Relaxed structures from a DFT study of one Ne atom in hydrogenated amorphous silicon carbonitride (SiCN:H) with 21% H (modelled as Si46N32C26H28)

They can include metastable forms, forms that only their symmetry keeps from distorting, and reference structures, such as a clean host or a free molecule. Many lattices were held, and may come from another functional. Learned potentials proposed many of the starting structures, and made any amorphous part.

A cell of the film with one added Ne (26 C, 28 H, 32 N, 1 Ne and 46 Si atoms), relaxed in r2SCAN+rVV10:
133
Lattice="10.6766 -0.1583 -0.1676 -0.1569 11.6929 0.0446 -0.16 0.0459 11.3852" pbc="T T T"
H 2.225 1.447 0.232
Si 6.59 5.181 0.186
H 1.874 7.651 0.207
Si 3.755 9.566 0.188
C 6.712 11.183 0.194
C 3.686 11.36 0.307
H 1.24 4.719 0.441
H 7.468 0.373 0.451
Si 4.746 2.994 0.476
N 5.648 6.675 0.46
H 1.423 11.118 0.798
H 10.54 7.006 1.25
C 9.492 7.333 1.269
H 7.032 3.117 1.361
C 6.2 3.837 1.36
Si 9.367 9.148 1.443
N 4.913 9.092 1.538
H 9.865 0.633 1.688
N 3.933 2.121 1.726
Si 6.173 10.33 1.814
Si 3.984 0.399 2.01
H 8.958 6.685 1.961
Si 5.003 7.397 1.954
H 2.628 8.074 1.984
Si 1.048 11.18 2.208
H 2.615 6.36 2.301
H 0.508 1.862 2.413
H 5.962 4.089 2.396
C 7.768 9.531 2.388
C 0.057 0.869 2.522
C 3.152 7.287 2.537
N 0.101 9.748 2.461
H 6.287 0.858 2.631
H 4.061 2.656 2.583
H 6.942 6.074 2.699
C 5.661 0.014 2.978
H 3.833 4.84 2.994
H 8.081 10.345 3.077
N 2.549 11.495 3.128
C 6.289 6.747 3.269
Si 7.399 8.271 3.713
H 1.391 4.379 3.821
Si 10.405 8.98 3.851
N 3.912 4.9 4.006
Si 10.248 0.407 4.093
H 8.552 1.942 4.095
H 0.965 8.409 4.242
Ne 3.197 2.338 4.295
N 9.07 7.88 4.254
N 8.662 0.971 4.393
Si 2.947 7.695 4.378
H 1.257 2.151 4.696
Si 5.233 5.866 4.662
N 9.986 10.408 4.677
H 6.212 1.981 4.802
Si 2.332 4.976 4.812
Si 2.979 11.177 4.812
N 6.474 9.142 4.9
Si 5.887 0.539 4.982
C 3.29 9.392 5.095
N 1.809 6.616 5.202
N 4.397 7.219 5.171
N 0.606 1.62 5.259
H 7.547 6.55 5.598
Si 4.929 8.741 5.596
N 4.299 0.431 5.738
Si 8.79 7.286 5.865
N 1.751 11.161 5.986
Si 8.649 0.858 6.128
H 9.481 2.997 6.133
H 2.068 3.022 6.231
C 2.48 4.019 6.367
C 5.565 5.243 6.41
Si 9.988 9.865 6.352
Si 7.021 9.713 6.466
C 6.943 11.609 6.491
H 6.518 4.717 6.572
N 9.971 6.288 6.643
Si 0.881 7.104 6.592
N 0.654 8.832 6.608
Si 2.173 9.637 6.578
Si 1.05 0.713 6.665
N 8.814 2.49 6.718
C 8.563 8.844 6.936
C 10.074 -0.115 6.96
Si 4.29 3.99 7.044
H 7.711 6.017 7.301
C 5.565 8.846 7.343
Si 4.151 0.993 7.493
N 4.974 2.501 7.649
Si 5.589 6.874 7.712
Si 2.068 4.759 8.066
C 2.21 1.019 8.172
C 7.353 6.528 8.191
Si 6.979 0.329 8.299
C 1.468 6.497 8.259
C 2.801 9.553 8.323
Si 8.944 2.734 8.427
Si 10.254 6.007 8.407
N 3.661 4.576 8.478
Si 8.257 8.057 8.614
Si 4.618 9.815 8.611
Si 9.865 -0.071 8.754
N 9.148 4.46 8.764
C 5.044 11.615 8.777
N 7.388 1.975 8.864
N 10.153 1.615 9.1
Si 1.959 11.041 9.107
N 8.101 11.078 9.144
Si 5.87 2.713 9.238
Si 2.628 7.779 9.202
N 1.278 3.867 9.296
C 4.439 6.933 9.252
Si 1.167 2.151 9.399
Si 7.67 5.169 9.36
C 9.82 7.497 9.524
N 0.337 10.697 9.514
C 6.079 4.418 9.841
Si 4.407 5.164 9.817
C 7.312 8.407 10.239
N 4.717 9.338 10.296
Si 0.08 9.206 10.422
Si 5.563 7.854 10.458
Si 5.138 0.229 10.636
N 5.115 1.969 10.612
Si 7.779 10.173 10.594
C 1.932 8.537 10.913
N 1.659 2.209 11.036
Si 1.923 3.899 10.963
N 7.977 5.658 10.989
Si 8.636 7.215 10.976
N 3.592 4.348 11.173
N 9.411 9.811 11.241

A cell of the film with one added Ne (26 C, 28 H, 32 N, 1 Ne and 46 Si atoms), relaxed in r2SCAN+rVV10:
133
Lattice="10.6766 -0.1583 -0.1676 -0.1569 11.6929 0.0446 -0.16 0.0459 11.3852" pbc="T T T"
H 2.174 1.441 0.247
Si 6.545 5.166 0.195
H 1.826 7.637 0.21
Si 3.71 9.553 0.195
C 6.668 11.168 0.196
C 3.644 11.348 0.325
H 1.182 4.71 0.432
H 7.423 0.359 0.453
Si 4.684 2.987 0.515
N 5.604 6.662 0.464
H 1.385 11.096 0.796
H 10.494 6.992 1.255
C 9.447 7.32 1.27
H 6.977 3.104 1.377
C 6.15 3.829 1.378
Si 9.322 9.134 1.444
N 4.867 9.077 1.546
H 9.812 0.616 1.692
N 3.853 2.12 1.771
Si 6.127 10.317 1.818
Si 3.931 0.395 2.028
H 8.91 6.671 1.961
Si 4.961 7.38 1.959
H 2.581 8.034 1.979
Si 1.002 11.164 2.203
H 2.584 6.324 2.31
H 0.466 1.846 2.396
H 5.922 4.085 2.415
C 7.723 9.519 2.391
C 0.014 0.854 2.511
C 3.113 7.258 2.539
N 0.058 9.731 2.459
H 6.236 0.851 2.624
H 3.897 2.643 2.652
H 6.899 6.058 2.698
C 5.615 0.007 2.979
H 3.805 4.815 2.997
H 8.039 10.33 3.082
N 2.493 11.493 3.139
C 6.248 6.728 3.272
Si 7.358 8.253 3.714
H 1.36 4.341 3.814
Ne 8.777 4.467 3.891
Si 10.368 8.963 3.85
N 3.886 4.835 4.011
Si 10.234 0.401 4.091
H 8.54 1.942 4.098
H 0.928 8.384 4.23
N 9.031 7.868 4.256
N 8.656 0.975 4.401
Si 2.9 7.676 4.377
H 1.393 1.981 4.672
Si 5.192 5.838 4.667
N 9.96 10.396 4.674
H 6.201 1.986 4.791
Si 2.299 4.933 4.808
Si 2.932 11.178 4.817
N 6.433 9.122 4.901
Si 5.832 0.556 4.972
C 3.255 9.383 5.093
N 0.631 1.603 5.234
N 1.77 6.582 5.197
N 4.351 7.195 5.166
H 7.501 6.546 5.603
Si 4.889 8.717 5.593
N 4.229 0.493 5.709
Si 8.747 7.276 5.868
N 1.719 11.139 6.005
Si 8.605 0.847 6.128
H 9.429 2.995 6.143
H 2.067 2.981 6.198
Si 9.952 9.852 6.348
C 2.457 3.982 6.362
C 5.527 5.228 6.417
Si 6.976 9.702 6.465
C 6.889 11.603 6.484
H 6.482 4.705 6.577
N 9.924 6.269 6.642
Si 0.838 7.076 6.585
N 0.615 8.808 6.599
Si 2.135 9.61 6.579
Si 1.014 0.698 6.666
N 8.774 2.474 6.728
C 8.522 8.835 6.937
C 9.875 11.57 6.999
Si 4.255 3.974 7.051
H 7.669 6.001 7.307
C 5.521 8.833 7.344
Si 4.098 0.996 7.497
N 4.934 2.49 7.671
Si 5.547 6.859 7.717
Si 2.025 4.729 8.06
C 2.163 1.003 8.179
C 7.311 6.513 8.196
Si 6.928 0.318 8.3
C 1.423 6.471 8.255
C 2.757 9.53 8.326
Si 8.897 2.718 8.438
Si 10.209 5.989 8.407
N 3.617 4.564 8.481
Si 8.214 8.044 8.616
Si 4.572 9.8 8.616
Si 9.818 -0.087 8.751
N 9.102 4.444 8.77
C 4.992 11.604 8.778
N 7.339 1.961 8.877
N 10.105 1.596 9.108
Si 1.912 11.02 9.103
N 8.053 11.062 9.139
Si 2.584 7.757 9.203
Si 5.821 2.698 9.265
N 1.233 3.845 9.294
C 4.395 6.917 9.256
Si 1.12 2.131 9.406
Si 7.624 5.154 9.367
C 9.777 7.48 9.525
N 0.289 10.676 9.508
Si 4.359 5.149 9.825
C 6.032 4.405 9.854
C 7.267 8.392 10.24
N 4.673 9.326 10.303
Si 0.034 9.189 10.422
Si 5.518 7.84 10.462
Si 5.089 0.218 10.647
N 5.064 1.959 10.646
Si 7.733 10.159 10.593
C 1.886 8.52 10.915
N 1.61 2.197 11.043
Si 1.871 3.887 10.963
N 7.932 5.642 10.996
Si 8.592 7.2 10.978
N 3.54 4.335 11.184
N 9.366 9.798 11.24

A cell of the film with one added Ne (26 C, 28 H, 32 N, 1 Ne and 46 Si atoms), relaxed in r2SCAN+rVV10:
133
Lattice="11.1336 0.1343 0.0898 0.134 11.1444 -0.0813 0.0886 -0.0813 11.3627" pbc="T T T"
H 3.148 3.088 0.055
C 9.533 6.238 0.201
H 4.334 6.587 0.225
H 1.166 1.545 0.265
H 8.786 1.617 0.348
H 10.252 5.45 0.452
Si 7.769 5.88 0.461
C 10.942 10.118 0.512
C 4.803 10.617 0.477
Si 1.559 10.292 0.608
N 6.996 7.413 0.852
C 1.644 0.921 1.027
Si 3.508 1.033 1.004
Si 6.252 3.477 1.027
C 9.688 7.534 1.05
C 8.248 10.245 1.036
Si 6.67 11.167 1.121
Si 4.105 8.833 1.245
N 7.609 4.495 1.518
N 6.423 1.816 1.557
Si 8.029 8.527 1.631
H 4.938 5.324 1.851
Si 9.843 10.606 1.88
H 1.035 6.23 1.968
C 2.464 9.391 1.983
H 3.948 3.905 2.122
C 4.98 4.271 2.179
N 10.261 0.975 2.696
Si 0.928 1.225 2.714
Si 10.106 7.232 2.726
N 4.817 8.215 2.733
N 6.314 10.853 2.72
C 3.779 1.277 2.815
N 0.494 6.339 2.823
Si 5.57 1.246 3.015
Si 8.429 4.56 3.146
N 10.457 9.092 3.157
N 1.588 2.916 3.286
N 9.885 3.688 3.347
Si 3.259 10.686 3.304
N 8.83 6.242 3.428
Si 1.134 9.247 3.388
Si 5.871 9.439 3.449
C 7.544 8.647 3.599
C 1.499 10.973 3.84
Si 9.743 2.025 3.95
Si 5.505 4.514 4.019
Si 3.069 2.451 4.148
N 3.014 6.125 4.07
H 10.098 9.326 4.095
H 8.143 9.436 4.068
Si 0.305 3.727 4.226
Si 4.32 7.263 4.153
Si 1.367 6.533 4.27
C 5.823 6.298 4.444
Si 7.57 6.996 4.404
C 4.535 10.175 4.516
C 7.208 3.954 4.574
N 5.781 1.528 4.662
N 1.291 8.194 4.766
N 11.057 2.4 5.076
N 8.684 1.423 5.2
C 4.189 3.758 5.201
Si 7.163 2.214 5.364
Si 4.529 0.621 5.5
N 2.905 1.361 5.518
Si 2.916 5.045 5.477
C 0.948 5.139 5.471
H 5.76 6.149 5.537
Si 1.469 0.288 5.67
H 9.868 4.538 5.917
N 8.092 6.547 6.024
C 3.918 7.908 6.019
H 6.422 8.9 6.092
Si 4.995 9.369 6.098
Si 7.695 4.837 6.251
Si 2.153 8.484 6.285
Si 10.007 2.012 6.372
C 9.249 3.882 6.534
N 11.125 0.586 6.624
N 2.301 10.158 6.63
H 4.246 7.094 6.671
H 3.192 5.595 6.825
H 7.66 7.103 6.766
N 6.455 2.175 6.992
Si 5.246 3.456 7.037
H 10.061 9.238 6.951
C 5.021 10.997 7.029
Si 0.596 5.792 7.42
H 8.758 11.111 7.441
N 6.379 4.726 7.5
C 1.081 7.648 7.633
Si 6.28 0.717 7.942
Si 3.349 10.841 7.864
H 2.368 2.025 8.026
H 1.622 4.971 8.124
Si 0.358 0.656 8.169
Si 9.675 3.96 8.241
Si 10.783 8.998 8.228
N 10.277 2.185 8.276
C 7.993 0.182 8.4
N 4.336 3.127 8.476
H 1.738 7.571 8.523
C 2.104 1.11 8.56
H 3.526 3.73 8.621
N 10.317 5.524 8.595
N 11.139 10.553 9.047
N 3.936 9.794 9.1
Si 8.776 1.803 9.226
N 8.32 3.49 9.173
Si 6.906 4.487 9.269
C 9.622 8.321 9.532
N 5.632 0.867 9.585
H 2.267 1.295 9.626
Si 9.283 6.513 9.691
H 3.23 9.389 9.709
Si 8.34 9.83 9.66
N 6.68 9.235 9.947
Si 4.957 2.415 9.965
C 7.378 6.1 9.96
Si 5.284 10.381 10.054
H 3.796 7.598 10.353
Si 10.153 10.871 10.508
N 6.058 3.592 10.598
Si 6.368 7.616 10.64
H 2.264 9.784 10.715
H 0.836 7.545 10.769
C 9.554 1.493 10.856
H 10.317 2.268 10.998
N 3.813 2.196 11.198
Ne 2.003 4.995 11.226
C 4.53 7.516 11.162
Si 10.681 8.375 11.186

A cell of the film with one added Ne (26 C, 28 H, 32 N, 1 Ne and 46 Si atoms), relaxed in r2SCAN+rVV10:
133
Lattice="11.1336 0.1343 0.0898 0.134 11.1444 -0.0813 0.0886 -0.0813 11.3627" pbc="T T T"
H 3.145 3.098 0.054
C 9.517 6.225 0.147
H 4.303 6.609 0.231
H 1.131 1.541 0.295
H 10.237 5.432 0.383
Si 7.754 5.876 0.419
H 8.559 1.406 0.519
C 10.948 10.07 0.485
C 4.793 10.618 0.482
Si 1.551 10.289 0.617
N 6.977 7.391 0.852
C 1.627 0.915 1.048
Si 3.488 1.034 1.004
Si 6.241 3.469 1.022
C 9.683 7.509 1.012
C 8.224 10.195 1.038
Si 6.658 11.14 1.123
Si 4.1 8.845 1.277
N 7.591 4.5 1.487
N 6.412 1.804 1.561
Si 8.01 8.492 1.638
Si 9.834 10.545 1.835
H 4.962 5.326 1.865
H 1.055 6.248 1.94
C 2.453 9.4 2.009
H 3.958 3.925 2.163
C 4.997 4.275 2.203
N 10.247 0.922 2.583
Si 10.113 7.218 2.685
N 6.312 10.841 2.729
Si 0.906 1.219 2.757
C 3.762 1.261 2.816
N 0.504 6.324 2.794
N 4.818 8.216 2.761
Si 5.548 1.229 3.002
Si 8.414 4.585 3.085
N 10.456 9.071 3.129
N 1.652 2.965 3.229
N 9.873 3.715 3.189
Si 3.236 10.687 3.33
N 8.828 6.247 3.398
Si 1.123 9.246 3.399
Si 5.871 9.436 3.477
C 7.545 8.638 3.634
Si 9.667 2.035 3.708
C 1.469 10.968 3.892
Si 5.53 4.528 4.043
Si 3.088 2.469 4.13
Si 0.306 3.728 4.093
N 3.021 6.13 4.07
H 10.07 9.293 4.059
H 8.153 9.439 4.07
Si 4.329 7.264 4.181
Si 1.367 6.525 4.251
Si 7.599 6.98 4.431
C 5.842 6.307 4.493
C 4.522 10.182 4.534
N 5.75 1.532 4.642
C 7.248 3.945 4.564
N 11.028 2.31 4.768
N 1.275 8.182 4.764
N 8.659 1.422 5.018
C 4.211 3.768 5.206
Si 7.145 2.194 5.308
C 0.926 5.108 5.42
Si 4.519 0.63 5.51
N 2.902 1.392 5.518
Si 2.902 5.031 5.458
H 5.791 6.15 5.586
Si 1.471 0.344 5.714
H 10.054 4.369 6.037
N 8.201 6.455 6.012
C 3.901 7.928 6.03
Si 9.998 1.998 6.078
H 6.417 8.888 6.116
Si 4.996 9.376 6.116
Si 7.792 4.75 6.248
Si 2.133 8.502 6.282
C 9.375 3.718 6.603
N 11.172 0.897 6.731
H 4.207 7.111 6.689
N 2.242 10.187 6.654
H 3.13 5.609 6.793
H 7.852 7.003 6.803
H 10.134 9.37 6.928
N 6.49 2.158 6.95
Si 5.289 3.449 7.021
C 5.023 11.009 7.039
Si 0.552 5.808 7.395
N 6.456 4.691 7.477
H 8.821 11.189 7.491
C 1.064 7.668 7.623
Si 3.342 10.85 7.878
Si 6.309 0.729 7.951
H 2.425 2.033 8.036
H 1.578 4.976 8.088
Si 10.805 9.08 8.229
Si 0.356 0.843 8.317
C 8.032 0.236 8.437
Si 9.78 3.86 8.354
N 4.379 3.123 8.456
N 10.271 5.527 8.535
H 1.721 7.563 8.509
C 2.159 1.131 8.591
H 3.514 3.651 8.557
N 10.446 2.305 8.82
Ne 4.013 6.004 8.891
N 3.933 9.787 9.098
N 11.12 10.644 9.06
N 8.336 3.514 9.222
Si 6.924 4.487 9.264
Si 8.815 1.848 9.406
C 9.619 8.335 9.482
N 5.633 0.867 9.59
H 2.369 1.331 9.645
Si 9.261 6.522 9.636
H 3.223 9.394 9.711
Si 8.337 9.835 9.651
C 7.347 6.122 9.934
N 6.672 9.242 9.942
Si 4.962 2.416 9.966
Si 5.279 10.384 10.055
H 3.768 7.671 10.41
Si 10.117 10.873 10.542
N 6.054 3.597 10.597
Si 6.348 7.627 10.643
H 0.818 7.492 10.723
H 2.288 9.781 10.741
C 9.376 1.43 11.086
Si 10.676 8.347 11.142
N 3.815 2.206 11.205
C 4.514 7.547 11.198
H 10.087 2.213 11.361

A cell of the film with one added Ne (26 C, 28 H, 32 N, 1 Ne and 46 Si atoms), relaxed in r2SCAN+rVV10:
133
Lattice="11.1336 0.1343 0.0898 0.134 11.1444 -0.0813 0.0886 -0.0813 11.3627" pbc="T T T"
C 9.148 1.785 0.098
H 3.041 3.225 0.123
Si 10.974 8.314 0.085
H 9.973 2.499 0.225
H 1.23 7.661 0.201
C 9.542 6.177 0.291
H 4.292 6.606 0.277
C 10.848 10.168 0.268
H 1 1.691 0.442
Si 7.748 5.939 0.436
C 4.623 10.677 0.455
Si 1.442 10.422 0.607
C 8.01 10.397 0.625
H 8.334 2.183 0.716
H 10.162 5.36 0.681
N 7.006 7.5 0.796
Si 9.493 0.226 1.048
Si 3.356 1.131 1.035
Si 6.134 3.548 1.008
Si 6.294 0.111 1.09
C 9.717 7.522 1.068
C 1.494 1.02 1.158
Si 3.994 8.869 1.23
N 6.275 1.876 1.526
N 7.5 4.553 1.488
Si 8.071 8.624 1.505
H 4.87 5.39 1.922
H 1.014 6.047 2.009
C 2.363 9.445 1.973
H 3.889 3.971 2.216
C 4.925 4.329 2.218
N 10.111 0.898 2.545
N 6.318 10.875 2.627
N 4.773 8.242 2.695
C 3.73 1.275 2.836
Si 10.132 7.191 2.773
Si 0.762 1.231 2.911
N 0.468 6.129 2.868
Si 5.515 1.244 3.005
N 9.818 3.749 3.149
Si 8.356 4.614 3.071
H 9.899 9.554 3.203
N 1.705 3.042 3.269
N 10.562 8.794 3.323
Si 3.188 10.691 3.305
N 8.792 6.248 3.373
Si 1.061 9.208 3.441
Si 5.858 9.463 3.373
C 7.575 8.718 3.501
Si 9.55 2.061 3.619
C 1.432 10.937 3.92
Si 0.306 3.775 4.017
Si 5.536 4.547 4.045
H 8.145 9.517 3.986
N 3.071 6.085 4.062
Si 4.356 7.263 4.125
Si 3.089 2.481 4.158
Si 1.414 6.473 4.265
C 5.883 6.334 4.422
Si 7.618 7.038 4.37
C 4.536 10.194 4.487
N 5.769 1.503 4.645
N 11.008 2.261 4.56
C 7.243 3.947 4.574
N 1.456 8.126 4.737
N 8.643 1.466 5.014
C 4.263 3.763 5.239
Si 7.127 2.207 5.333
Si 4.533 0.616 5.512
N 2.923 1.376 5.542
Si 2.96 5.013 5.464
C 0.983 5.051 5.452
H 5.837 6.209 5.518
Si 1.524 0.293 5.716
Si 10.048 2.004 5.965
N 8.208 6.479 5.966
C 4.073 7.909 5.975
H 6.541 8.971 5.981
Si 5.104 9.384 6.045
H 10.153 4.376 6.127
Ne 8.731 10.055 6.1
Si 7.833 4.77 6.234
Si 2.321 8.418 6.208
N 0.116 0.87 6.586
C 9.448 3.685 6.609
H 4.381 7.095 6.637
N 2.272 10.109 6.609
H 3.211 5.621 6.791
H 7.926 7.028 6.782
N 6.454 2.166 6.976
Si 5.29 3.493 7.033
H 10.168 8.489 6.971
C 5.048 10.968 7.045
Si 0.753 5.608 7.384
N 6.515 4.694 7.494
C 1.426 7.414 7.535
Si 3.326 10.782 7.846
Si 6.214 0.807 8.049
H 8.62 0.094 8.141
H 1.723 4.705 8.072
Si 11.129 8.633 8.088
H 2.345 1.971 8.191
Si 0.309 0.708 8.271
N 4.309 3.221 8.438
Si 9.832 3.75 8.385
H 2.097 7.362 8.411
H 3.449 3.768 8.473
C 2.105 1.001 8.634
N 10.451 5.384 8.585
N 11.148 10.333 8.639
C 7.864 0.456 8.856
N 10.393 2.123 8.924
N 3.816 9.679 9.063
N 8.405 3.548 9.319
Si 6.983 4.522 9.277
N 5.354 0.907 9.591
H 2.287 1.098 9.708
Si 8.824 1.898 9.686
C 10.423 8.016 9.688
H 3.057 9.337 9.651
Si 9.547 6.412 9.768
C 7.437 6.164 9.937
N 6.493 9.262 9.884
Si 10.176 9.838 9.949
Si 4.82 2.51 9.973
Si 5.075 10.384 10.036
Si 7.97 10.199 10.064
H 3.752 7.552 10.354
N 6.015 3.63 10.568
Si 6.319 7.638 10.6
H 2.281 10.032 10.748
N 3.689 2.328 11.241
C 4.482 7.515 11.17

A cell of the film with one added Ne (26 C, 28 H, 32 N, 1 Ne and 46 Si atoms), relaxed in r2SCAN+rVV10:
133
Lattice="11.1336 0.1343 0.0898 0.134 11.1444 -0.0813 0.0886 -0.0813 11.3627" pbc="T T T"
H 3.143 3.101 0.053
C 9.53 6.223 0.162
H 4.319 6.591 0.236
H 1.127 1.547 0.292
H 10.254 5.435 0.4
Si 7.767 5.867 0.434
H 8.56 1.403 0.52
C 10.947 10.074 0.487
C 4.785 10.616 0.477
Si 1.548 10.295 0.612
N 6.984 7.381 0.87
C 1.623 0.921 1.044
Si 3.483 1.038 1
Si 6.245 3.465 1.025
C 9.69 7.512 1.017
C 8.223 10.193 1.036
Si 6.655 11.136 1.118
Si 4.089 8.839 1.258
N 7.598 4.49 1.495
N 6.411 1.8 1.558
Si 8.015 8.492 1.646
Si 9.831 10.548 1.835
H 4.972 5.325 1.867
H 1.043 6.222 1.953
C 2.447 9.401 2.002
H 3.962 3.929 2.163
C 5.002 4.275 2.206
N 10.243 0.927 2.584
Si 10.11 7.218 2.691
N 4.81 8.213 2.743
N 6.307 10.838 2.722
Si 0.903 1.223 2.753
C 3.76 1.265 2.811
N 0.494 6.313 2.806
Si 5.545 1.227 2.997
Si 8.413 4.584 3.094
N 10.448 9.077 3.127
N 1.649 2.968 3.23
N 9.875 3.718 3.201
Si 3.23 10.69 3.32
N 8.819 6.25 3.396
Si 1.115 9.248 3.391
Si 5.862 9.433 3.466
C 7.54 8.641 3.632
Si 9.668 2.036 3.715
C 1.466 10.97 3.887
Si 5.53 4.53 4.047
Si 3.088 2.473 4.128
Si 0.307 3.728 4.102
N 3.012 6.123 4.074
H 10.067 9.299 4.058
H 8.139 9.445 4.074
Si 4.317 7.264 4.162
Si 1.359 6.521 4.26
Si 7.593 6.983 4.43
C 5.834 6.313 4.492
C 4.515 10.188 4.518
N 5.749 1.532 4.638
C 7.247 3.948 4.572
N 11.03 2.309 4.775
N 1.249 8.182 4.757
N 8.658 1.425 5.023
C 4.212 3.768 5.208
Si 7.141 2.195 5.309
C 0.932 5.109 5.44
Si 4.516 0.631 5.503
N 2.9 1.395 5.514
Si 2.907 5.032 5.471
H 5.78 6.16 5.585
Si 1.467 0.351 5.709
H 10.058 4.37 6.044
N 8.203 6.454 6.006
C 3.871 7.94 5.984
Si 9.997 1.999 6.084
H 6.4 8.895 6.066
Si 4.98 9.377 6.092
Si 7.795 4.751 6.253
Si 2.114 8.512 6.265
C 9.376 3.72 6.607
H 4.136 7.101 6.624
N 2.235 10.192 6.649
N 11.17 0.895 6.732
H 3.16 5.592 6.822
H 7.902 7.015 6.805
H 10.124 9.367 6.935
N 6.481 2.152 6.951
Si 5.291 3.451 7.027
C 5.019 11.001 7.03
Si 0.558 5.812 7.408
N 6.466 4.682 7.485
H 8.82 11.18 7.501
C 1.063 7.675 7.62
Si 6.305 0.722 7.949
Si 3.341 10.845 7.875
Ne 5.744 7.364 8.013
H 2.441 2.037 8.059
H 1.592 4.997 8.108
Si 10.802 9.079 8.233
Si 0.36 0.842 8.317
C 8.027 0.232 8.444
Si 9.783 3.858 8.359
N 4.379 3.148 8.467
N 10.276 5.524 8.544
H 1.732 7.578 8.499
C 2.164 1.127 8.595
H 3.557 3.74 8.59
N 10.448 2.301 8.822
N 3.934 9.779 9.093
N 11.123 10.643 9.061
N 8.341 3.51 9.226
Si 6.929 4.482 9.274
Si 8.816 1.844 9.408
C 9.621 8.332 9.491
N 5.62 0.866 9.581
H 2.368 1.31 9.653
Si 9.269 6.517 9.65
H 3.227 9.38 9.706
Si 8.338 9.833 9.667
Si 4.961 2.419 9.967
C 7.361 6.111 9.957
N 6.676 9.241 9.965
Si 5.277 10.379 10.054
H 3.794 7.609 10.364
Si 10.122 10.875 10.541
N 6.061 3.59 10.603
H 0.824 7.498 10.726
Si 6.362 7.619 10.665
H 2.286 9.792 10.734
C 9.378 1.43 11.087
Si 10.681 8.349 11.147
N 3.813 2.21 11.205
C 4.52 7.521 11.179
H 10.086 2.215 11.362

A cell of the film with one added Ne (26 C, 28 H, 32 N, 1 Ne and 46 Si atoms), relaxed in r2SCAN+rVV10:
133
Lattice="11.1336 0.1343 0.0898 0.134 11.1444 -0.0813 0.0886 -0.0813 11.3627" pbc="T T T"
H 3.161 3.065 0.107
H 4.29 6.575 0.141
H 1.175 1.387 0.19
C 9.444 6.314 0.221
H 10.218 5.562 0.412
Si 7.698 5.862 0.44
H 8.444 1.445 0.476
C 10.859 10.137 0.507
C 4.81 10.573 0.451
Si 1.51 10.089 0.57
C 1.662 0.724 0.917
N 6.866 7.355 0.87
Si 3.507 0.958 0.959
Si 6.255 3.435 0.995
C 8.24 10.009 1.037
C 9.533 7.584 1.051
Si 6.654 11.075 1.058
Si 4.097 8.791 1.259
N 6.438 1.754 1.503
N 7.588 4.478 1.482
H 4.972 5.284 1.814
H 0.927 6.238 1.789
Si 7.856 8.367 1.81
C 2.457 9.327 2.005
Si 9.852 10.532 1.95
H 3.977 3.889 2.149
C 5.017 4.24 2.172
N 10.238 0.913 2.594
Si 0.932 1.088 2.629
N 0.592 6.741 2.608
Si 10.089 7.328 2.685
N 4.856 8.233 2.738
N 6.423 10.807 2.695
C 3.807 1.175 2.762
Si 5.594 1.183 2.962
N 1.634 2.74 3.016
N 9.889 3.671 3.092
Si 8.451 4.575 3.074
N 10.408 9.155 3.182
Si 3.232 10.634 3.306
N 8.86 6.248 3.417
Si 1.134 9.155 3.407
Si 5.867 9.451 3.483
Si 9.703 2.043 3.727
C 7.501 8.615 3.718
Si 0.387 3.641 3.895
C 1.464 10.908 3.855
Si 3.08 2.405 4.018
Si 5.544 4.525 4.01
N 3.078 6.186 3.963
Si 1.392 6.478 4.096
H 8.15 9.406 4.1
H 10.073 9.39 4.127
Si 4.352 7.281 4.174
C 5.852 6.301 4.484
Si 7.609 6.948 4.468
C 4.535 10.173 4.521
N 5.786 1.499 4.605
C 7.277 3.962 4.558
N 11.066 2.317 4.75
N 1.238 8.111 4.791
C 1.012 4.938 4.911
N 8.695 1.495 5.064
C 4.208 3.755 5.106
Si 7.149 2.218 5.291
Si 2.834 4.982 5.274
Si 4.517 0.633 5.477
N 2.897 1.383 5.451
H 5.779 6.12 5.573
Si 1.446 0.362 5.668
Si 10.057 2.126 6.085
H 10.216 4.509 6.065
N 8.189 6.496 6.052
C 3.866 7.917 6.056
Si 4.967 9.362 6.124
Si 7.844 4.778 6.247
H 6.386 8.875 6.158
Si 2.08 8.478 6.305
C 9.489 3.87 6.619
N 2.217 10.195 6.612
N 11.189 0.971 6.743
H 2.983 5.525 6.653
H 4.168 7.085 6.702
H 7.745 7.015 6.813
N 6.457 2.186 6.923
Si 5.269 3.488 6.982
H 10.184 9.42 7.027
C 5.001 11.018 7.021
Ne 1.382 3.439 7.174
H 8.671 0.144 7.508
N 6.46 4.711 7.45
Si 3.311 10.848 7.843
Si 6.274 0.769 7.92
C 1.157 7.902 7.914
H 2.57 2.035 8.178
Si 0.381 0.954 8.316
C 8.031 0.328 8.386
N 4.372 3.188 8.447
Si 9.848 3.995 8.389
Si 10.819 9.199 8.357
H 1.819 5.223 8.512
C 2.186 1.122 8.621
H 3.598 3.839 8.595
H 1.931 8.223 8.644
N 10.338 5.604 8.835
Si 0.791 6.249 8.779
N 10.474 2.405 8.85
N 3.88 9.825 9.11
N 11.093 10.792 9.11
N 8.352 3.605 9.175
Si 6.908 4.518 9.23
Si 8.82 1.959 9.366
C 9.472 8.425 9.487
Si 8.268 9.938 9.504
N 5.614 0.888 9.561
H 2.385 1.196 9.692
Si 9.185 6.592 9.746
H 3.158 9.549 9.777
Si 4.949 2.439 9.949
C 7.311 6.144 9.943
N 6.652 9.28 9.894
Si 5.251 10.402 10.017
H 0.97 6.638 10.218
H 3.744 7.663 10.34
N 6.068 3.594 10.571
Si 6.312 7.637 10.624
Si 10.164 11.07 10.551
H 2.12 9.329 10.729
C 9.29 1.542 11.079
C 4.483 7.525 11.133
N 3.83 2.186 11.209
Si 9.666 8.912 11.318
H 9.948 2.349 11.415
